Relaxed point defects in BiK3O3 (I-43m)

Each is one defect in a periodic cell, named by the atoms that it adds and removes. Nearby atoms may have rearranged, and its site needn't be the most stable one. Unless it was free, the lattice is the bulk crystal's, which may come from another functional.

One O vacancy (Bi8K24O23, charge +2), loosely relaxed in r2SCAN+rVV10:
55
Lattice="0 0 -10.5996 0 10.5996 0 10.5996 0 0" pbc="T T T"
Bi 1.41 1.403 -9.491
K 3.982 3.979 -9.494
K 6.611 6.61 -9.494
O 3.409 1.255 -9.259
K 6.508 1.3 -9.285
O 1.257 3.402 -9.261
K 9.243 4.277 -9.343
K 1.301 6.507 -9.287
K 4.278 9.239 -9.341
O 9.259 7.045 -9.219
O 7.045 9.257 -9.218
Bi 9.111 9.11 -9.094
O 6.629 3.93 -8.895
O 3.93 6.625 -8.894
O 9.347 9.347 -7.031
Bi 6.86 3.797 -6.827
Bi 3.795 6.859 -6.827
O 8.955 3.891 -6.727
O 3.894 8.953 -6.723
K 4.1 1.087 -6.621
O 6.653 1.721 -6.648
K 1.087 4.096 -6.623
K 9.443 6.639 -6.592
O 1.717 6.654 -6.65
K 6.639 9.438 -6.591
K 9.201 1.306 -6.276
K 1.309 9.203 -6.279
K 9.302 9.294 -4.131
K 6.585 1.095 -3.984
O 3.899 1.68 -4.014
O 1.679 3.899 -4.013
K 9.45 4.03 -4.016
K 1.099 6.586 -3.983
K 4.039 9.446 -4.014
O 8.913 6.675 -3.94
O 6.682 8.902 -3.943
Bi 3.756 3.756 -3.792
Bi 6.835 6.825 -3.777
K 1.31 1.313 -3.616
O 9.232 1.37 -3.561
O 1.379 9.235 -3.563
O 3.846 3.847 -1.703
O 6.673 6.669 -1.702
Bi 9.069 1.587 -1.5
Bi 1.592 9.074 -1.502
K 4.328 1.26 -1.359
O 9.231 3.647 -1.372
K 1.259 4.328 -1.358
O 3.652 9.23 -1.371
O 7.016 1.385 -1.338
K 9.286 6.465 -1.304
O 1.387 7.023 -1.337
K 6.465 9.282 -1.306
K 6.569 4.036 -1.136
K 4.038 6.569 -1.136

One Bi vacancy (Bi7K24O24, charge -3), loosely relaxed in r2SCAN+rVV10:
55
Lattice="0 0 -10.5996 0 10.5996 0 10.5996 0 0" pbc="T T T"
K 6.582 6.582 -9.483
O 4.219 1.232 -9.372
K 3.752 3.751 -9.432
O 1.235 4.22 -9.375
K 6.668 1.322 -9.278
K 9.345 4.116 -9.303
K 1.322 6.67 -9.28
K 4.119 9.342 -9.301
O 9.197 7.008 -9.249
O 7.003 9.195 -9.248
Bi 9.06 9.063 -9.045
O 6.671 3.992 -8.879
O 3.992 6.666 -8.875
O 9.136 9.138 -6.968
K 3.75 1.171 -6.854
K 1.164 3.75 -6.856
Bi 6.771 3.79 -6.814
Bi 3.783 6.766 -6.811
O 6.668 1.726 -6.608
O 8.836 3.967 -6.633
K 9.603 6.514 -6.641
O 1.717 6.669 -6.61
O 3.968 8.831 -6.631
K 6.512 9.608 -6.641
K 9.341 1.297 -6.481
K 1.298 9.342 -6.485
O 1.233 1.233 -6.383
K 9.339 9.337 -4.282
K 9.602 3.961 -4.087
K 3.962 9.604 -4.087
K 6.583 1.118 -4.02
K 1.117 6.587 -4.018
K 1.322 1.324 -3.932
O 3.991 1.722 -3.937
O 1.717 3.993 -3.937
O 8.923 6.682 -3.917
O 6.683 8.918 -3.92
Bi 3.782 3.786 -3.835
Bi 6.848 6.844 -3.754
O 9.197 1.35 -3.597
O 1.353 9.202 -3.594
O 3.969 3.97 -1.772
O 6.682 6.68 -1.679
Bi 9.063 1.553 -1.54
O 9.137 3.629 -1.463
Bi 1.557 9.068 -1.538
O 3.635 9.137 -1.464
O 7.006 1.35 -1.407
O 1.35 7.012 -1.405
K 4.117 1.3 -1.262
K 1.298 4.117 -1.263
K 9.34 6.317 -1.26
K 6.318 9.34 -1.261
K 6.513 3.957 -0.995
K 3.959 6.514 -0.994

One Bi vacancy (Bi7K24O24, charge -4, atomic moments summing to 0.4 μB), relaxed in r2SCAN+rVV10:
55
Lattice="0 0 -10.5996 0 10.5996 0 10.5996 0 0" pbc="T T T"
K 6.59 6.591 -9.515
K 3.775 3.774 -9.436
O 4.263 1.271 -9.33
K 6.715 1.324 -9.275
K 9.376 4.105 -9.332
O 1.273 4.266 -9.335
K 1.322 6.716 -9.277
K 4.097 9.373 -9.329
O 9.192 6.986 -9.249
O 6.982 9.191 -9.248
Bi 9.062 9.066 -9.136
O 6.69 4.007 -8.867
O 4.006 6.686 -8.866
O 9.14 9.141 -7.015
K 3.774 1.167 -6.827
K 1.164 3.772 -6.832
Bi 6.8 3.797 -6.805
Bi 3.794 6.795 -6.804
K 9.604 6.534 -6.665
K 6.534 9.606 -6.665
O 6.688 1.735 -6.594
O 8.865 3.96 -6.64
O 1.73 6.688 -6.596
O 3.961 8.859 -6.637
K 9.374 1.27 -6.494
K 1.27 9.373 -6.499
O 1.272 1.27 -6.342
K 9.319 9.318 -4.23
K 9.604 3.938 -4.066
K 3.938 9.605 -4.065
K 6.591 1.089 -4.01
K 1.089 6.594 -4.01
O 8.889 6.637 -3.964
O 6.638 8.884 -3.966
K 1.322 1.324 -3.893
O 4.006 1.734 -3.915
O 1.732 4.006 -3.916
Bi 3.795 3.796 -3.806
Bi 6.816 6.813 -3.789
O 9.193 1.352 -3.616
O 1.353 9.196 -3.616
O 3.961 3.963 -1.742
O 6.637 6.635 -1.718
Bi 9.063 1.464 -1.537
O 9.14 3.585 -1.46
Bi 1.462 9.066 -1.537
O 3.583 9.142 -1.459
O 6.983 1.352 -1.409
O 1.352 6.987 -1.408
K 9.319 6.371 -1.283
K 6.369 9.318 -1.283
K 4.097 1.272 -1.228
K 1.27 4.098 -1.232
K 6.535 3.936 -0.996
K 3.936 6.536 -0.996

One interstitial O atom (Bi8K24O25, charge -2), loosely relaxed in r2SCAN+rVV10:
57
Lattice="0 0 -10.5996 0 10.5996 0 10.5996 0 0" pbc="T T T"
K 3.945 3.93 -9.452
K 6.656 6.638 -9.448
O 9.312 1.125 -9.309
K 1.199 6.352 -9.298
K 4.221 9.353 -9.293
O 3.578 1.343 -9.224
K 6.635 1.331 -9.242
O 1.323 3.563 -9.211
K 9.24 3.852 -9.238
O 9.228 6.983 -9.229
O 6.983 9.262 -9.204
Bi 1.395 1.454 -9.096
Bi 9.104 9.229 -9.106
O 3.877 6.683 -8.911
O 6.559 4.015 -8.808
O 1.336 1.352 -6.986
O 9.202 9.261 -6.985
Bi 3.75 6.812 -6.839
Bi 6.74 3.841 -6.741
O 1.68 6.639 -6.653
K 9.447 6.635 -6.657
O 3.914 8.882 -6.652
K 3.952 1.117 -6.638
K 9.244 1.33 -6.638
O 6.555 1.776 -6.554
K 1.008 3.969 -6.599
O 8.808 4.013 -6.558
K 6.594 9.561 -6.597
K 1.251 9.291 -6.452
K 1.216 1.255 -4.214
K 9.294 9.353 -4.22
K 6.637 1.115 -3.952
K 1.04 6.554 -4.006
K 4.001 9.511 -4.001
O 3.883 1.651 -3.885
O 1.677 3.9 -3.916
K 9.453 3.932 -3.945
O 8.914 6.685 -3.879
O 6.654 8.881 -3.919
Bi 6.841 6.81 -3.755
Bi 3.748 3.722 -3.749
O 9.224 1.342 -3.579
O 1.381 9.175 -3.613
O 3.915 3.901 -1.679
O 6.652 6.637 -1.686
Bi 1.536 9.023 -1.532
Bi 9.094 1.454 -1.397
O 1.389 6.943 -1.389
O 3.618 9.173 -1.381
O 6.984 1.351 -1.335
O 9.207 3.562 -1.322
K 1.255 4.127 -1.258
K 6.45 9.289 -1.255
K 4.215 1.256 -1.216
K 9.297 6.353 -1.2
K 6.596 3.968 -1.009
K 4.006 6.553 -1.04

One interstitial O atom (Bi8K24O25, charge -1, atomic moments summing to 0.8 μB), loosely relaxed in r2SCAN+rVV10:
57
Lattice="0 0 -10.5996 0 10.5996 0 10.5996 0 0" pbc="T T T"
K 3.989 3.971 -9.467
K 6.658 6.634 -9.465
K 6.515 1.339 -9.263
K 9.273 3.618 -9.27
K 1.241 6.341 -9.31
O 9.301 7.18 -9.303
K 4.184 9.321 -9.273
O 9.215 0.893 -9.217
O 3.66 1.368 -9.185
O 1.363 3.541 -9.228
Bi 1.543 1.451 -9.076
O 6.904 9.26 -9.143
Bi 8.988 9.319 -8.99
O 6.638 4.016 -8.868
O 3.906 6.667 -8.889
O 1.38 1.349 -6.987
O 9.142 9.261 -6.905
Bi 6.798 3.866 -6.793
Bi 3.735 6.815 -6.817
K 9.465 6.633 -6.661
O 1.66 6.651 -6.673
K 3.983 1.122 -6.577
O 6.588 1.808 -6.587
K 1.064 3.974 -6.607
O 8.873 4.013 -6.637
O 3.884 8.887 -6.633
K 9.264 1.338 -6.517
K 6.525 9.564 -6.526
K 1.239 9.295 -6.416
K 1.23 1.265 -4.207
K 9.273 9.322 -4.183
K 6.575 1.122 -3.983
K 9.468 3.972 -3.987
K 1.053 6.564 -4.01
K 3.972 9.493 -3.972
O 3.874 1.653 -3.878
O 1.682 3.907 -3.928
O 8.893 6.67 -3.907
O 6.635 8.888 -3.886
Bi 3.754 3.729 -3.757
O 9.183 1.368 -3.66
Bi 6.821 6.817 -3.739
O 1.348 9.196 -3.58
O 3.925 3.907 -1.686
O 6.672 6.65 -1.664
Bi 9.071 1.45 -1.541
Bi 1.507 9.013 -1.502
O 6.981 1.35 -1.38
O 9.223 3.54 -1.36
O 1.391 6.93 -1.39
K 1.278 4.139 -1.283
O 3.585 9.193 -1.349
K 4.206 1.265 -1.233
K 9.309 6.342 -1.243
K 6.414 9.293 -1.24
K 6.603 3.975 -1.064
K 4.01 6.562 -1.053

One interstitial Bi atom (Bi9K24O24, charge +3), loosely relaxed in r2SCAN+rVV10:
57
Lattice="0 0 -10.5996 0 10.5996 0 10.5996 0 0" pbc="T T T"
K 6.561 6.6 -9.68
K 3.983 4.052 -9.455
K 9.361 4.394 -9.354
O 1.313 3.545 -9.258
K 1.32 6.469 -9.326
K 4.129 9.293 -9.258
O 6.978 9.256 -9.29
K 6.347 1.275 -9.228
O 3.734 1.43 -9.243
Bi 1.673 1.485 -9.157
O 9.16 7.146 -9.107
Bi 9.004 9.186 -9.011
O 6.757 3.918 -8.875
O 3.997 6.656 -8.809
K 9.471 1.702 -7.521
O 1.439 1.311 -7.091
K 6.465 8.112 -6.961
Bi 6.889 3.926 -6.827
Bi 3.617 6.762 -6.752
O 8.937 9.554 -6.794
O 8.932 4.132 -6.721
O 1.558 6.704 -6.708
K 4.102 1.015 -6.599
K 1.197 3.987 -6.627
O 3.922 8.824 -6.587
O 6.894 1.786 -6.466
K 9.568 6.73 -6.486
K 1.235 9.345 -6.291
Bi 7.683 0.003 -5.306
K 1.233 1.258 -4.323
K 9.567 3.876 -4.127
O 6.895 8.822 -4.138
O 3.921 1.782 -4.018
K 1.19 6.611 -3.973
K 4.101 9.592 -4.008
O 1.558 3.897 -3.897
O 8.924 6.473 -3.891
O 8.935 1.05 -3.819
Bi 3.618 3.843 -3.85
Bi 6.881 6.683 -3.78
K 6.464 2.494 -3.648
O 1.438 9.291 -3.519
K 9.471 8.905 -3.089
O 3.997 3.95 -1.793
O 6.755 6.69 -1.73
Bi 9.004 1.418 -1.6
O 9.159 3.459 -1.509
Bi 1.671 9.122 -1.451
O 3.732 9.177 -1.361
K 6.346 9.335 -1.375
K 4.133 1.314 -1.349
O 6.979 1.35 -1.317
K 1.32 4.134 -1.28
K 9.361 6.213 -1.262
O 1.315 7.061 -1.347
K 3.984 6.554 -1.148
K 6.564 4.007 -0.923

One interstitial Bi atom (Bi9K24O24, charge +2, atomic moments summing to 0.7 μB), relaxed in r2SCAN+rVV10:
57
Lattice="0 0 -10.5996 0 10.5996 0 10.5996 0 0" pbc="T T T"
K 6.532 6.562 -9.681
K 4.005 4.037 -9.44
K 9.372 4.365 -9.357
O 6.874 9.183 -9.396
O 1.358 3.535 -9.26
K 1.294 6.476 -9.333
K 4.125 9.285 -9.29
K 6.364 1.245 -9.164
O 3.763 1.418 -9.208
O 9.13 7.06 -9.189
Bi 8.924 9.112 -9.199
Bi 1.702 1.477 -9.122
O 6.769 3.911 -8.865
O 3.948 6.643 -8.823
K 9.495 1.645 -7.535
O 1.471 1.333 -7.057
O 8.891 9.473 -7.079
K 6.421 8.267 -6.958
Bi 6.973 3.935 -6.815
Bi 3.593 6.779 -6.768
O 9.026 4.115 -6.736
O 1.532 6.712 -6.715
K 4.15 1.021 -6.557
K 1.182 4.002 -6.625
O 3.853 8.839 -6.624
O 6.975 1.829 -6.452
K 9.542 6.75 -6.532
K 1.178 9.354 -6.319
Bi 7.879 0.002 -5.307
K 1.178 1.251 -4.289
O 6.977 8.781 -4.156
K 9.542 3.854 -4.074
K 4.148 9.588 -4.05
O 3.853 1.767 -3.982
K 1.179 6.602 -3.979
O 1.533 3.893 -3.89
O 9.021 6.488 -3.871
Bi 3.594 3.827 -3.832
Bi 6.969 6.675 -3.792
K 6.422 2.338 -3.655
O 1.471 9.272 -3.551
O 8.889 1.131 -3.533
K 9.494 8.96 -3.074
O 3.945 3.962 -1.777
O 6.765 6.695 -1.742
Bi 1.702 9.13 -1.486
Bi 8.928 1.493 -1.413
O 9.13 3.545 -1.419
O 3.762 9.188 -1.4
K 6.363 9.362 -1.447
K 4.128 1.321 -1.317
K 1.291 4.132 -1.273
K 9.369 6.241 -1.251
O 1.356 7.072 -1.346
O 6.878 1.422 -1.215
K 4.003 6.57 -1.165
K 6.533 4.042 -0.926

O in place of one K atom (Bi8K23O25, charge +1, atomic moments summing to 1.7 μB), loosely relaxed in r2SCAN+rVV10:
56
Lattice="0 0 -10.5996 0 10.5996 0 10.5996 0 0" pbc="T T T"
K 6.713 6.575 -9.565
K 4.261 9.255 -9.352
O 3.493 1.173 -9.333
K 6.25 1.381 -9.309
O 1.299 3.569 -9.307
K 9.274 4.22 -9.317
K 1.322 6.301 -9.319
O 4.089 5.268 -9.184
O 9.312 7.04 -9.22
O 6.985 9.226 -9.196
Bi 1.482 1.529 -9.126
Bi 9.069 9.108 -9.04
O 6.7 3.981 -8.88
O 4.061 6.62 -8.886
O 1.31 1.319 -7.069
O 9.241 9.25 -6.967
Bi 6.807 3.812 -6.818
K 3.98 1.132 -6.693
O 6.624 1.744 -6.656
K 1.085 3.982 -6.66
O 8.884 3.95 -6.658
O 1.783 6.627 -6.655
O 3.955 8.817 -6.691
K 9.474 6.613 -6.575
Bi 3.814 6.783 -6.603
K 6.615 9.558 -6.557
K 9.258 1.316 -6.391
K 1.298 9.276 -6.391
K 1.223 1.212 -4.187
K 9.29 9.288 -4.156
Bi 3.703 3.679 -4.077
K 6.551 1.133 -3.972
O 3.855 1.6 -4.048
O 1.622 3.856 -4.038
K 9.455 3.984 -3.989
K 1.039 6.53 -3.959
K 4.009 9.508 -3.978
O 8.898 6.657 -3.933
O 6.653 8.879 -3.94
Bi 6.833 6.811 -3.732
O 9.196 1.349 -3.557
O 1.388 9.151 -3.601
O 4.029 3.986 -2.079
O 6.734 6.695 -1.662
Bi 9.031 1.583 -1.492
Bi 1.578 9.019 -1.522
K 4.153 1.407 -1.35
O 9.216 3.648 -1.351
O 3.65 9.197 -1.359
O 6.967 1.402 -1.331
K 1.455 4.157 -1.343
K 9.365 6.385 -1.297
O 1.436 6.947 -1.335
K 6.426 9.337 -1.303
K 4.07 6.48 -1.183
K 6.447 4.028 -0.996

O in place of one K atom (Bi8K23O25, charge -1), loosely relaxed in r2SCAN+rVV10:
56
Lattice="0 0 -10.5996 0 10.5996 0 10.5996 0 0" pbc="T T T"
O 0.814 2.7 -9.862
O 1.396 3.986 -9.392
K 6.633 6.583 -9.444
K 6.359 1.405 -9.277
K 9.37 4.267 -9.345
K 1.414 6.535 -9.304
K 4.385 9.27 -9.307
O 3.651 1.221 -9.218
O 9.285 7.055 -9.202
O 7.038 9.271 -9.172
Bi 1.65 0.918 -8.995
Bi 9.107 9.12 -9.043
O 6.827 3.958 -8.873
O 4.012 6.765 -8.859
O 1.449 1.305 -6.977
O 9.291 9.269 -6.964
Bi 6.936 3.831 -6.821
K 1.246 3.963 -6.767
Bi 3.857 6.855 -6.808
O 9.02 3.961 -6.67
K 4.102 1.179 -6.614
O 6.75 1.751 -6.625
K 9.585 6.613 -6.579
O 1.778 6.666 -6.639
O 3.982 8.944 -6.636
K 6.648 9.55 -6.54
K 9.373 1.343 -6.423
K 1.353 9.249 -6.291
K 1.317 1.262 -4.179
K 9.35 9.344 -4.15
O 1.706 3.882 -4.07
K 6.642 1.173 -3.951
O 3.945 1.637 -3.957
Bi 3.79 3.724 -4.026
K 9.554 4.033 -4.041
K 1.174 6.546 -3.993
K 4.074 9.509 -3.974
O 8.94 6.712 -3.908
O 6.73 8.937 -3.887
Bi 6.867 6.859 -3.697
O 1.432 9.2 -3.608
O 9.281 1.391 -3.539
O 4.046 4.054 -2.02
O 6.735 6.749 -1.622
Bi 9.094 1.666 -1.467
O 9.153 3.739 -1.452
Bi 1.59 9.056 -1.534
K 1.434 4.172 -1.385
O 1.446 6.988 -1.386
O 7.015 1.435 -1.324
K 4.155 1.491 -1.251
K 9.369 6.417 -1.266
O 3.655 9.247 -1.348
K 6.426 9.376 -1.257
K 6.5 4.063 -0.967
K 4.047 6.481 -0.944

O in place of one K atom (Bi8K23O25, charge -3), loosely relaxed in r2SCAN+rVV10:
56
Lattice="0 0 -10.5996 0 10.5996 0 10.5996 0 0" pbc="T T T"
K 6.274 6.485 -9.669
K 6.17 1.368 -9.311
K 9.38 4.408 -9.294
O 8.862 7.049 -9.202
K 3.926 8.954 -9.187
O 6.721 9.278 -9.163
O 3.429 1.116 -9.107
O 1.14 3.276 -9.122
Bi 8.798 9.105 -9.106
O 6.819 3.885 -8.965
K 3.781 3.994 -8.861
Bi 1.371 1.265 -8.82
O 4.214 6.501 -8.148
O 9.087 9.346 -7.038
Bi 6.836 3.921 -6.906
O 1.348 1.387 -6.714
K 9.455 6.692 -6.651
K 3.988 0.951 -6.573
O 6.589 1.845 -6.61
O 8.923 4.003 -6.607
K 1.02 4.09 -6.578
O 1.512 6.74 -6.487
O 3.75 8.992 -6.458
K 6.455 9.511 -6.542
K 9.219 1.382 -6.341
Bi 3.577 6.916 -6.267
K 1.127 9.339 -6.244
Bi 4.001 3.605 -4.617
K 9.244 9.448 -4.091
K 1.301 1.56 -3.987
O 8.817 6.808 -3.951
K 6.586 1.328 -3.868
O 3.955 1.636 -3.91
K 8.572 4.112 -3.898
K 0.878 6.544 -3.895
O 6.644 9.165 -3.874
K 3.945 9.605 -3.853
O 2.217 4.268 -3.766
Bi 6.731 7.035 -3.807
O 5.742 4.309 -3.711
O 9.261 1.516 -3.538
O 1.283 9.357 -3.487
K 3.893 6.174 -2.005
O 6.643 6.868 -1.745
Bi 9.174 1.682 -1.447
O 9.274 3.754 -1.355
O 1.269 7.048 -1.382
Bi 1.476 9.092 -1.409
O 3.547 9.189 -1.282
O 7.13 1.388 -1.242
K 4.002 1.63 -1.211
K 9.243 6.472 -1.232
K 6.204 9.426 -1.228
K 6.457 4.064 -1.141
K 1.469 4.375 -1.003
O 3.981 4.078 -0.684

O in place of one K atom (Bi8K23O25, charge -2, atomic moments summing to 0.8 μB), loosely relaxed in r2SCAN+rVV10:
56
Lattice="0 0 -10.5996 0 10.5996 0 10.5996 0 0" pbc="T T T"
K 6.374 6.591 -9.586
K 6.245 1.343 -9.269
K 9.371 4.421 -9.285
O 3.476 1.216 -9.166
O 1.198 3.346 -9.167
O 8.946 7.077 -9.189
K 3.958 9.012 -9.206
Bi 8.856 9.132 -9.073
O 6.773 9.291 -9.145
O 6.738 3.925 -8.964
Bi 1.411 1.327 -8.866
K 3.795 4.012 -8.904
O 4.139 6.506 -8.295
O 9.106 9.356 -7.001
Bi 6.815 3.933 -6.898
O 1.358 1.413 -6.767
K 3.994 0.97 -6.599
O 6.586 1.867 -6.599
O 8.898 4.023 -6.634
K 0.997 4.1 -6.606
K 9.472 6.705 -6.625
O 1.543 6.723 -6.464
O 3.771 8.986 -6.51
K 6.475 9.52 -6.524
Bi 3.613 6.905 -6.365
K 9.223 1.4 -6.341
K 1.146 9.338 -6.268
Bi 3.949 3.598 -4.583
K 9.234 9.428 -4.116
K 1.259 1.516 -4.017
K 6.548 1.294 -3.871
O 3.906 1.609 -3.924
K 8.543 4.091 -3.904
K 0.878 6.537 -3.9
O 8.802 6.786 -3.918
O 6.624 9.124 -3.853
K 3.922 9.569 -3.896
Bi 6.719 7.004 -3.765
O 2.233 4.245 -3.607
O 9.221 1.507 -3.549
O 5.579 4.27 -3.496
O 1.267 9.343 -3.476
K 3.872 6.323 -1.93
O 6.625 6.837 -1.692
Bi 9.147 1.661 -1.462
O 9.254 3.738 -1.352
O 1.302 7.027 -1.377
Bi 1.489 9.073 -1.407
K 4.071 1.406 -1.264
O 3.57 9.175 -1.306
O 7.097 1.402 -1.237
K 9.254 6.512 -1.225
K 6.26 9.405 -1.217
K 6.551 4.076 -1.069
K 1.321 4.361 -1.081
O 3.935 3.977 -0.781

O in place of one Bi atom (Bi7K24O25, charge +1), loosely relaxed in r2SCAN+rVV10:
56
Lattice="0 0 -10.5996 0 10.5996 0 10.5996 0 0" pbc="T T T"
K 4.06 4.074 -9.496
K 6.578 6.601 -9.498
K 6.607 1.291 -9.297
K 9.361 4.147 -9.283
K 1.266 6.685 -9.297
K 4.138 9.363 -9.273
O 9.206 6.989 -9.219
O 6.969 9.23 -9.207
O 3.244 1.534 -9.089
O 1.53 3.198 -9.092
Bi 9.05 9.069 -9.077
O 1.816 1.762 -8.87
O 6.702 3.917 -8.905
O 3.893 6.706 -8.906
O 1.486 1.42 -7.492
O 9.249 9.254 -7.008
Bi 6.876 3.768 -6.828
Bi 3.76 6.851 -6.823
O 6.691 1.692 -6.677
O 8.954 3.905 -6.677
O 1.681 6.675 -6.678
O 3.905 8.93 -6.665
K 1.124 4.007 -6.551
K 9.461 6.607 -6.581
K 6.603 9.458 -6.569
K 4.035 1.112 -6.535
K 9.346 1.295 -6.444
K 1.295 9.34 -6.436
K 9.277 9.282 -4.19
K 6.584 1.087 -3.993
K 9.456 4 -3.978
K 1.067 6.581 -4.002
K 3.999 9.455 -3.972
K 1.273 1.283 -3.874
O 3.9 1.688 -3.902
O 1.677 3.903 -3.901
O 8.881 6.655 -3.927
O 6.652 8.896 -3.917
Bi 6.809 6.821 -3.766
Bi 3.757 3.768 -3.743
O 9.212 1.362 -3.598
O 1.361 9.214 -3.615
O 3.914 3.922 -1.666
O 6.651 6.666 -1.693
Bi 9.042 1.511 -1.521
Bi 1.501 9.047 -1.539
O 6.965 1.375 -1.359
O 1.361 6.972 -1.368
O 9.262 3.576 -1.325
K 9.278 6.399 -1.297
O 3.563 9.269 -1.322
K 6.39 9.291 -1.289
K 4.155 1.315 -1.246
K 1.309 4.161 -1.236
K 6.616 4.017 -1.134
K 3.998 6.621 -1.132

O in place of one Bi atom (Bi7K24O25, charge -1), loosely relaxed in r2SCAN+rVV10:
56
Lattice="0 0 -10.5996 0 10.5996 0 10.5996 0 0" pbc="T T T"
K 6.567 6.555 -9.487
O 4.436 1.18 -9.431
K 3.955 3.666 -9.418
K 4.187 9.293 -9.393
K 6.874 1.282 -9.309
K 1.304 6.327 -9.291
O 7.085 9.126 -9.271
K 9.272 4.092 -9.223
O 9.262 6.91 -9.185
Bi 9.134 8.992 -9.082
O 1.247 3.586 -8.954
O 6.684 3.978 -8.865
O 3.903 6.583 -8.864
O 1.79 2.248 -8.484
O 1.076 1.682 -7.31
K 3.88 1.219 -6.98
O 9.217 9.248 -7.004
Bi 6.754 3.798 -6.799
Bi 3.721 6.854 -6.81
O 1.632 6.772 -6.67
O 3.884 8.929 -6.723
K 6.518 9.584 -6.694
O 6.661 1.733 -6.617
O 8.823 4.004 -6.57
K 1.295 9.459 -6.645
K 1.029 4.131 -6.452
K 9.448 6.629 -6.549
K 9.244 1.349 -6.443
K 1.282 1.294 -4.228
K 9.273 9.31 -4.242
K 3.976 9.547 -4.096
K 6.54 1.095 -4.044
O 3.875 1.719 -4.047
K 9.447 4.034 -3.952
K 1.089 6.617 -3.978
O 6.639 8.89 -3.956
O 8.894 6.693 -3.88
Bi 3.721 3.778 -3.778
O 1.632 3.913 -3.836
Bi 6.813 6.821 -3.755
O 9.248 1.391 -3.681
O 1.327 9.246 -3.628
O 3.912 3.879 -1.71
O 6.647 6.636 -1.684
Bi 9.114 1.484 -1.598
Bi 1.557 9.037 -1.553
O 7.062 1.322 -1.476
O 3.625 9.094 -1.503
O 1.334 6.964 -1.355
K 4.183 1.21 -1.314
O 9.233 3.557 -1.333
K 9.285 6.341 -1.253
K 6.344 9.309 -1.28
K 1.316 3.956 -1.145
K 6.538 3.904 -1.019
K 3.98 6.501 -1.042

O in place of one Bi atom (Bi7K24O25, charge -3), relaxed in r2SCAN+rVV10:
56
Lattice="0 0 -10.5996 0 10.5996 0 10.5996 0 0" pbc="T T T"
K 3.811 3.811 -9.503
K 6.625 6.627 -9.508
O 4.355 1.307 -9.436
O 1.311 4.351 -9.429
K 6.784 1.352 -9.311
K 9.425 4.045 -9.335
K 1.35 6.782 -9.306
O 9.236 7.042 -9.277
O 7.042 9.236 -9.278
K 4.064 9.42 -9.339
Bi 9.096 9.096 -9.017
O 6.73 4.032 -8.915
O 4.029 6.722 -8.915
O 1.026 1.028 -7.616
K 3.666 1.166 -6.989
K 1.159 3.668 -6.978
Bi 6.808 3.81 -6.855
Bi 3.811 6.797 -6.852
O 9.094 9.095 -6.936
O 8.879 3.929 -6.667
K 9.62 6.484 -6.686
O 3.93 8.87 -6.673
K 6.483 9.621 -6.689
O 6.647 1.75 -6.643
O 1.749 6.646 -6.638
K 9.289 1.255 -6.48
K 1.255 9.288 -6.493
O 1.196 1.19 -6.129
K 9.322 9.318 -4.283
K 6.562 1.113 -4.07
K 9.597 3.96 -4.112
K 1.113 6.569 -4.066
K 3.956 9.604 -4.124
O 3.96 1.716 -4.002
O 1.706 3.964 -3.997
Bi 3.775 3.784 -3.916
O 8.919 6.667 -3.937
O 6.67 8.916 -3.941
Bi 6.844 6.842 -3.773
K 1.319 1.324 -3.747
O 9.194 1.346 -3.625
O 1.346 9.201 -3.621
O 3.983 3.987 -1.857
O 6.689 6.687 -1.698
Bi 9.041 1.537 -1.568
Bi 1.552 9.047 -1.566
O 6.983 1.367 -1.468
O 9.152 3.612 -1.48
O 1.364 6.992 -1.459
O 3.627 9.15 -1.49
K 4.159 1.318 -1.313
K 1.314 4.153 -1.306
K 9.347 6.314 -1.267
K 6.318 9.347 -1.273
K 6.52 3.972 -1.019
K 3.97 6.521 -1.019

O in place of one Bi atom (Bi7K24O25, charge -5), loosely relaxed in r2SCAN+rVV10:
56
Lattice="0 0 -10.5996 0 10.5996 0 10.5996 0 0" pbc="T T T"
K 6.625 6.621 -9.552
K 3.844 3.845 -9.47
K 3.927 9.502 -9.362
K 6.859 1.337 -9.301
O 4.439 1.369 -9.341
K 9.524 3.857 -9.349
O 1.371 4.432 -9.347
K 1.334 6.857 -9.303
O 9.217 7.003 -9.282
O 6.983 9.215 -9.282
Bi 9.078 9.094 -9.208
O 6.791 4.043 -8.887
O 4.048 6.779 -8.872
O 1.149 1.197 -7.526
O 9.121 9.132 -7.051
K 3.754 1.207 -6.898
K 1.199 3.781 -6.887
Bi 6.868 3.816 -6.828
Bi 3.802 6.878 -6.816
O 8.938 3.927 -6.651
K 9.606 6.532 -6.731
O 3.916 8.95 -6.66
K 6.525 9.618 -6.728
O 6.714 1.757 -6.599
O 1.74 6.726 -6.607
K 9.378 1.232 -6.467
K 1.224 9.401 -6.494
O 1.298 1.316 -6.028
K 9.27 9.272 -4.237
K 9.62 3.894 -4.053
K 3.892 9.621 -4.056
K 6.598 1.059 -4.032
K 1.055 6.608 -4.036
O 8.854 6.579 -4.012
O 6.577 8.844 -4.021
O 4.01 1.75 -3.941
O 1.748 4.02 -3.945
Bi 3.813 3.814 -3.835
Bi 6.784 6.775 -3.807
O 9.213 1.309 -3.663
O 1.309 9.223 -3.669
K 1.336 1.346 -3.647
O 3.983 3.986 -1.773
O 6.61 6.607 -1.735
Bi 9.081 1.307 -1.559
Bi 1.304 9.085 -1.563
O 9.168 3.48 -1.469
O 3.479 9.169 -1.472
O 6.971 1.33 -1.446
O 1.332 6.977 -1.448
K 9.31 6.354 -1.281
K 6.361 9.306 -1.297
K 4.092 1.283 -1.219
K 1.282 4.117 -1.228
K 6.584 3.895 -1.004
K 3.895 6.584 -1.001
